Relaxed structures: Fm-3m Pt(100) on P63/mmc CuAlO2(10-10)

4 cells of Pt(100) on 1 of CuAlO2(10-10), with [011] along [1-210]; the film is strained by +1.8% and +1.5% in the plane and −2.8% along its normal. The learned potential PET-MAD placed the film on the substrate, for up to three pairs of terminations. DFT then relaxed up to 6 Å on each side of the interface, with the rest of the substrate held and the rest of the film rigid, and the same atoms of each slab alone.

The interface (16 Al, 16 Cu, 32 O and 24 Pt atoms), relaxed in r2SCAN+rVV10:
88
Lattice="2.8335 0 0 0 11.297 0 0 0 43.2" pbc="T T F"
O 0 0.961 6.543
Cu 0 2.819 6.513
O 2.831 4.678 6.544
Al 1.416 0.203 7.361
Al 1.415 5.437 7.36
O 2.831 6.596 8.07
O 2.833 10.343 8.073
Cu 2.831 8.469 8.171
O 1.417 0.965 9.048
Cu 1.416 2.822 9.046
O 1.416 4.679 9.049
Al 2.833 5.67 9.806
Al 2.833 11.273 9.807
O 1.416 6.624 10.62
Cu 1.418 8.472 10.611
O 1.417 10.319 10.621
Cu 0.001 2.824 11.449
O 0 0.956 11.452
O 2.833 4.691 11.452
Al 1.417 0 12.269
Al 1.417 5.649 12.269
O 0 6.611 13.087
Cu 0 8.473 13.087
O 0 10.334 13.087
O 1.417 0.963 13.905
Cu 1.417 2.824 13.905
O 1.417 4.686 13.905
Al 0 0 14.723
Al 0 5.649 14.723
O 1.417 6.611 15.541
Cu 1.417 8.473 15.541
O 1.417 10.334 15.541
O 0 0.963 16.359
Cu 0 2.824 16.359
O 0 4.686 16.359
Al 1.417 0 17.177
Al 1.417 5.649 17.177
O 0 6.611 17.995
Cu 0 8.473 17.995
O 0 10.334 17.995
O 1.417 0.963 18.813
Cu 1.417 2.824 18.813
O 1.417 4.686 18.813
Al 0 0 19.631
Al 0 5.649 19.631
O 1.417 6.609 20.449
Cu 1.418 8.473 20.45
O 1.417 10.336 20.449
O 0.001 0.977 21.274
Cu 0.001 2.825 21.265
O 0.001 4.673 21.275
Al 1.418 0.023 22.086
Al 1.418 5.627 22.087
O 0 6.604 22.869
Cu 0.008 8.474 22.876
O 0 10.343 22.87
O 1.422 0.972 23.783
O 1.423 4.678 23.784
Cu 1.411 2.825 24.03
Al 0 5.702 24.526
Al 0 11.246 24.526
O 1.417 6.631 25.239
O 1.417 10.317 25.24
Cu 1.536 8.474 25.25
Pt 0.929 2.828 26.847
Pt 0.773 0.13 27.113
Pt 0.773 5.526 27.114
Pt 0.596 8.475 27.526
Pt 2.313 1.477 28.972
Pt 2.313 4.178 28.973
Pt 2.115 6.94 29.196
Pt 2.115 10.012 29.194
Pt 0.869 2.827 30.937
Pt 0.739 0.069 31.02
Pt 0.739 5.586 31.021
Pt 0.732 8.477 31.024
Pt 2.167 1.415 32.897
Pt 2.167 4.24 32.897
Pt 2.167 7.064 32.897
Pt 2.167 9.888 32.897
Pt 0.752 0.003 34.805
Pt 0.752 2.827 34.805
Pt 0.752 5.651 34.805
Pt 0.752 8.476 34.805
Pt 2.17 1.417 36.665
Pt 2.17 4.241 36.665
Pt 2.17 7.066 36.665
Pt 2.17 9.89 36.665

The slab of P63/mmc CuAlO2(10-10) alone (16 Al, 16 Cu and 32 O atoms), relaxed in r2SCAN+rVV10:
64
Lattice="2.8335 0 0 0 11.297 0 0 0 32" pbc="T T F"
O 0 0.961 6.59
Cu 0 2.819 6.561
O 2.831 4.678 6.592
Al 1.416 0.203 7.409
Al 1.415 5.437 7.408
O 2.831 6.596 8.118
O 2.833 10.343 8.12
Cu 2.831 8.469 8.218
O 1.417 0.965 9.096
Cu 1.416 2.822 9.094
O 1.416 4.679 9.097
Al 2.833 5.67 9.854
Al 2.833 11.273 9.855
O 1.416 6.624 10.668
Cu 1.418 8.472 10.659
O 1.417 10.319 10.669
O 0 0.956 11.5
Cu 0.001 2.824 11.497
O 2.833 4.691 11.5
Al 1.417 0 12.317
Al 1.417 5.649 12.317
O 0 6.611 13.135
Cu 0 8.473 13.135
O 0 10.334 13.135
O 1.417 0.963 13.953
Cu 1.417 2.824 13.953
O 1.417 4.686 13.953
Al 0 0 14.771
Al 0 5.649 14.771
O 1.417 6.611 15.589
Cu 1.417 8.473 15.589
O 1.417 10.334 15.589
O 0 0.963 16.407
Cu 0 2.824 16.407
O 0 4.686 16.407
Al 1.417 0 17.225
Al 1.417 5.649 17.225
O 0 6.611 18.043
Cu 0 8.473 18.043
O 0 10.334 18.043
O 1.417 0.963 18.861
Cu 1.417 2.824 18.861
O 1.417 4.686 18.861
Al 0 0 19.679
Al 0 5.649 19.679
O 1.417 6.603 20.497
Cu 1.417 8.473 20.499
O 1.417 10.342 20.497
O 0.001 0.977 21.328
Cu 0.001 2.824 21.329
O 0.001 4.671 21.328
Al 1.418 0.026 22.141
Al 1.418 5.623 22.141
O 0.001 6.615 22.899
Cu 0.001 8.473 22.899
O 0.001 10.33 22.899
Cu 1.418 2.824 23.753
O 1.418 0.952 23.869
O 1.418 4.696 23.869
Al 0.001 5.86 24.578
Al 0.001 11.085 24.577
O 1.418 6.613 25.399
Cu 1.418 8.473 25.401
O 1.418 10.332 25.399

The strained slab of Fm-3m Pt(100) alone (24 Pt atoms), relaxed in r2SCAN+rVV10:
24
Lattice="2.8335 0 0 0 11.297 0 0 0 23.04" pbc="T T F"
Pt 0.75 0.003 6.811
Pt 0.75 2.829 6.811
Pt 0.75 5.653 6.812
Pt 0.75 8.476 6.812
Pt 2.167 1.416 8.681
Pt 2.167 4.24 8.681
Pt 2.167 7.065 8.682
Pt 2.167 9.889 8.681
Pt 0.75 0.004 10.576
Pt 0.75 2.828 10.576
Pt 0.749 5.652 10.577
Pt 0.75 8.476 10.577
Pt 2.166 1.415 12.471
Pt 2.166 4.24 12.471
Pt 2.166 7.064 12.471
Pt 2.166 9.888 12.471
Pt 0.751 0.003 14.379
Pt 0.751 2.827 14.379
Pt 0.751 5.651 14.379
Pt 0.751 8.476 14.379
Pt 2.169 1.417 16.239
Pt 2.169 4.241 16.239
Pt 2.169 7.065 16.239
Pt 2.169 9.89 16.239
